Relaxed structures: Cu3Au(111) on TiN(110) (rock salt structure)

The metal film is strained to fit the substrate, and the learned potential PET-MAD placed it. DFT then relaxed the substrate's upper half and the film's two nearest planes, with the rest of the film rigid.

The strained film alone (24 Au and 72 Cu atoms), relaxed in r2SCAN+rVV10:
96
Lattice="2.9876 4.2251 0 -20.9134 16.9006 0 0 0 27.2249" pbc="T T F"
Au -13.035 12.222 15.005
Cu -14.278 14.382 15.045
Au -15.351 16.605 15.032
Au -1.656 4.779 15.111
Au -3.773 9.583 15.098
Cu -11.757 10.072 15.104
Au -8.985 10.091 15.116
Cu -11.556 14.384 15.144
Cu -16.831 14.478 15.092
Au -20.491 16.933 15.099
Cu -0.643 2.382 15.211
Cu -3.119 2.638 15.22
Cu 0.88 4.528 15.218
Cu -4.198 5.115 15.212
Cu -2.721 7.175 15.225
Cu -5.213 7.434 15.2
Cu -7.853 7.724 15.242
Cu -6.363 9.896 15.191
Cu -7.428 12.15 15.183
Cu -12.732 16.529 15.189
Cu -17.925 16.736 15.218
Cu -16.489 18.839 15.151
Cu -18.966 19.015 15.188
Cu -10.326 12.294 15.317
Cu -0.714 0.826 17.345
Cu -0.245 5.379 17.35
Cu -2.744 5.701 17.339
Cu -7.738 6.339 17.347
Cu -3.75 8.153 17.345
Cu -7.226 10.904 17.343
Cu -12.09 11.657 17.338
Cu -14.544 12.04 17.342
Cu -10.63 13.832 17.35
Au -13.105 14.201 17.336
Cu -15.591 14.558 17.307
Au -18.089 14.949 17.337
Cu -14.099 16.673 17.338
Cu -16.585 17.052 17.345
Cu -19.123 17.398 17.346
Cu -17.618 19.518 17.346
Au 0.779 2.941 17.359
Cu -1.732 3.279 17.351
Au -4.238 3.593 17.363
Cu -5.253 6.028 17.357
Au -6.248 8.46 17.355
Cu -8.721 8.806 17.358
Au -11.191 9.14 17.366
Cu -9.654 11.231 17.42
Cu 0.661 1.399 19.515
Au -1.829 1.751 19.515
Cu 2.155 3.512 19.515
Cu -0.335 3.864 19.515
Cu -2.824 4.216 19.515
Cu -5.314 4.568 19.515
Cu -1.331 6.329 19.515
Au -3.82 6.681 19.515
Cu -6.31 7.033 19.515
Au -8.8 7.385 19.515
Cu -4.816 9.145 19.515
Cu -7.306 9.497 19.515
Cu -9.796 9.849 19.515
Cu -12.285 10.202 19.515
Cu -8.302 11.962 19.515
Au -10.791 12.314 19.515
Cu -13.281 12.666 19.515
Au -15.771 13.018 19.515
Cu -11.787 14.779 19.515
Cu -14.277 15.131 19.515
Cu -16.767 15.483 19.515
Cu -19.256 15.835 19.515
Cu -15.273 17.596 19.515
Au -17.763 17.948 19.515
Cu -0.501 2.338 21.66
Cu -2.99 2.69 21.66
Cu 0.993 4.451 21.66
Au -1.497 4.803 21.66
Cu -3.986 5.155 21.66
Au -6.476 5.507 21.66
Cu -2.492 7.267 21.66
Cu -4.982 7.62 21.66
Cu -7.472 7.972 21.66
Cu -9.962 8.324 21.66
Cu -5.978 10.084 21.66
Au -8.468 10.436 21.66
Cu -10.957 10.788 21.66
Au -13.447 11.14 21.66
Cu -9.464 12.901 21.66
Cu -11.953 13.253 21.66
Cu -14.443 13.605 21.66
Cu -16.933 13.957 21.66
Cu -12.949 15.718 21.66
Au -15.439 16.07 21.66
Cu -17.929 16.422 21.66
Au -20.418 16.774 21.66
Cu -16.435 18.534 21.66
Cu -18.924 18.887 21.66

The substrate's slab alone (66 N and 66 Ti atoms), relaxed in r2SCAN+rVV10:
132
Lattice="2.9876 4.2251 0 -20.9134 16.9006 0 0 0 27.2249" pbc="T T F"
N -4.482 4.226 5.5
N -1.494 4.226 5.5
N 1.494 4.226 5.5
N -10.457 8.451 5.5
N -7.469 8.451 5.5
N -4.482 8.451 5.5
N -13.445 12.676 5.5
N -10.457 12.676 5.5
N -19.42 16.901 5.5
N -16.432 16.901 5.5
N -13.445 16.901 5.5
Ti -1.494 2.112 5.639
Ti 1.494 2.112 5.639
Ti -7.469 6.337 5.639
Ti -4.482 6.337 5.639
Ti -1.494 6.337 5.639
Ti -10.457 10.562 5.639
Ti -7.469 10.562 5.639
Ti -16.432 14.787 5.639
Ti -13.444 14.787 5.639
Ti -10.457 14.787 5.639
Ti -16.432 19.012 5.639
N 0 2.112 6.949
Ti -2.989 4.225 6.859
Ti -0.001 4.225 6.859
Ti 2.987 4.225 6.859
N -5.975 6.338 6.949
N -2.988 6.338 6.949
N 0 6.338 6.949
Ti -8.964 8.45 6.859
Ti -5.976 8.45 6.859
Ti -2.988 8.45 6.859
N -11.951 10.563 6.949
N -8.963 10.563 6.949
N -5.975 10.563 6.949
Ti -14.939 12.675 6.859
Ti -11.951 12.675 6.859
Ti -8.964 12.675 6.859
N -17.926 14.788 6.949
N -14.938 14.788 6.949
N -11.951 14.788 6.949
Ti -17.927 16.901 6.859
Ti -14.939 16.901 6.859
N -17.926 19.013 6.949
Ti -1.494 2.113 8.447
Ti 1.494 2.113 8.447
N -4.481 4.225 8.447
N -1.494 4.225 8.447
N 1.494 4.225 8.447
Ti -7.469 6.338 8.447
Ti -4.481 6.338 8.447
Ti -1.494 6.338 8.447
N -10.457 8.45 8.447
N -7.469 8.45 8.447
N -4.481 8.45 8.447
Ti -10.457 10.563 8.447
Ti -7.469 10.563 8.447
N -13.444 12.675 8.447
N -10.457 12.675 8.447
Ti -16.432 14.788 8.447
Ti -13.444 14.788 8.447
Ti -10.457 14.788 8.447
N -19.42 16.901 8.447
N -16.432 16.901 8.447
N -13.444 16.901 8.447
Ti -16.432 19.013 8.447
N 0 2.112 9.946
N -5.975 6.338 9.946
N -2.988 6.338 9.946
N 0 6.338 9.946
N -11.951 10.563 9.946
N -8.963 10.563 9.946
N -5.975 10.563 9.946
N -17.926 14.788 9.946
N -14.938 14.788 9.946
N -11.951 14.788 9.946
N -17.926 19.013 9.946
Ti 0 0 9.973
Ti -2.988 4.225 9.973
Ti 0 4.225 9.973
Ti -8.963 8.45 9.973
Ti -5.975 8.45 9.973
Ti -2.988 8.45 9.973
Ti -14.938 12.675 9.973
Ti -11.95 12.675 9.973
Ti -8.963 12.675 9.973
Ti -17.926 16.9 9.973
Ti -14.938 16.9 9.973
Ti -1.494 2.112 11.543
Ti 1.493 2.112 11.543
N -4.482 4.224 11.46
N -1.494 4.224 11.46
N 1.493 4.225 11.46
Ti -7.469 6.337 11.543
Ti -4.482 6.337 11.543
Ti -1.494 6.337 11.543
N -7.469 8.45 11.46
N -4.482 8.45 11.46
Ti -10.457 10.562 11.543
Ti -7.469 10.562 11.543
N -13.445 12.675 11.46
N -10.457 12.675 11.46
N -7.469 12.675 11.46
Ti -16.432 14.787 11.543
Ti -13.445 14.787 11.543
Ti -10.457 14.787 11.543
N -19.42 16.9 11.46
N -16.432 16.9 11.46
N -13.445 16.9 11.46
Ti -16.432 19.012 11.543
Ti -2.988 4.224 12.768
Ti -0.001 4.224 12.768
Ti 2.987 4.224 12.768
Ti -8.963 8.45 12.768
Ti -5.976 8.45 12.768
Ti -2.988 8.45 12.768
Ti -14.939 12.675 12.768
Ti -11.951 12.675 12.768
Ti -8.963 12.675 12.768
Ti -17.926 16.9 12.768
Ti -14.939 16.9 12.768
N 0 2.112 12.901
N -5.976 6.337 12.901
N -2.988 6.337 12.901
N 0 6.337 12.901
N -11.951 10.562 12.901
N -8.963 10.563 12.901
N -5.976 10.563 12.901
N -17.926 14.788 12.901
N -14.938 14.788 12.901
N -11.951 14.788 12.901
N -17.926 19.013 12.901

The strained film alone (24 Au and 72 Cu atoms), relaxed in r2SCAN+rVV10:
96
Lattice="2.9876 4.2251 0 -20.9134 16.9006 0 0 0 27.2249" pbc="T T F"
Au -1.629 5.228 15.097
Au -6.608 5.932 15.097
Au -8.6 10.862 15.097
Au -13.579 11.566 15.097
Au -15.571 16.495 15.097
Au -20.55 17.199 15.097
Cu -0.642 2.759 15.184
Cu -3.091 3.089 15.188
Cu 0.869 4.94 15.183
Cu -4.111 5.644 15.183
Cu -2.633 7.689 15.184
Cu -5.083 8.019 15.188
Cu -7.613 8.393 15.184
Cu -10.062 8.723 15.188
Cu -6.102 10.573 15.183
Cu -11.082 11.277 15.183
Cu -9.605 13.322 15.184
Cu -12.054 13.652 15.188
Cu -14.584 14.026 15.184
Cu -17.033 14.356 15.188
Cu -13.074 16.207 15.183
Cu -18.053 16.911 15.183
Cu -16.576 18.956 15.184
Cu -19.025 19.286 15.188
Cu -0.744 1.296 17.313
Au 0.748 3.41 17.33
Cu -1.742 3.766 17.312
Au -4.231 4.115 17.33
Cu -0.256 5.871 17.321
Cu -2.736 6.225 17.313
Cu -5.235 6.575 17.321
Cu -7.715 6.929 17.313
Cu -3.734 8.696 17.312
Au -6.223 9.044 17.33
Cu -8.713 9.4 17.312
Au -11.203 9.748 17.33
Cu -7.227 11.504 17.321
Cu -9.707 11.859 17.313
Cu -12.207 12.209 17.321
Cu -14.686 12.563 17.313
Cu -10.705 14.329 17.312
Au -13.194 14.678 17.33
Cu -15.684 15.033 17.312
Au -18.174 15.382 17.33
Cu -14.198 17.138 17.321
Cu -16.678 17.492 17.313
Cu -19.178 17.842 17.321
Cu -17.676 19.963 17.312
Cu 0.62 1.925 19.48
Au -1.87 2.277 19.48
Cu 2.114 4.038 19.48
Cu -0.376 4.39 19.48
Cu -2.866 4.742 19.48
Cu -5.356 5.094 19.48
Cu -1.372 6.855 19.48
Au -3.862 7.207 19.48
Cu -6.351 7.559 19.48
Au -8.841 7.911 19.48
Cu -4.858 9.671 19.48
Cu -7.347 10.023 19.48
Cu -9.837 10.375 19.48
Cu -12.327 10.728 19.48
Cu -8.343 12.488 19.48
Au -10.833 12.84 19.48
Cu -13.323 13.192 19.48
Au -15.812 13.544 19.48
Cu -11.829 15.305 19.48
Cu -14.318 15.657 19.48
Cu -16.808 16.009 19.48
Cu -19.298 16.361 19.48
Cu -15.314 18.122 19.48
Au -17.804 18.474 19.48
Cu -0.542 2.864 21.626
Cu -3.032 3.216 21.626
Cu 0.952 4.977 21.626
Au -1.538 5.329 21.626
Cu -4.028 5.681 21.626
Au -6.517 6.033 21.626
Cu -2.534 7.793 21.626
Cu -5.024 8.146 21.626
Cu -7.513 8.498 21.626
Cu -10.003 8.85 21.626
Cu -6.019 10.61 21.626
Au -8.509 10.962 21.626
Cu -10.999 11.314 21.626
Au -13.489 11.666 21.626
Cu -9.505 13.427 21.626
Cu -11.995 13.779 21.626
Cu -14.484 14.131 21.626
Cu -16.974 14.483 21.626
Cu -12.991 16.244 21.626
Au -15.48 16.596 21.626
Cu -17.97 16.948 21.626
Au -20.46 17.3 21.626
Cu -16.476 19.061 21.626
Cu -18.966 19.413 21.626
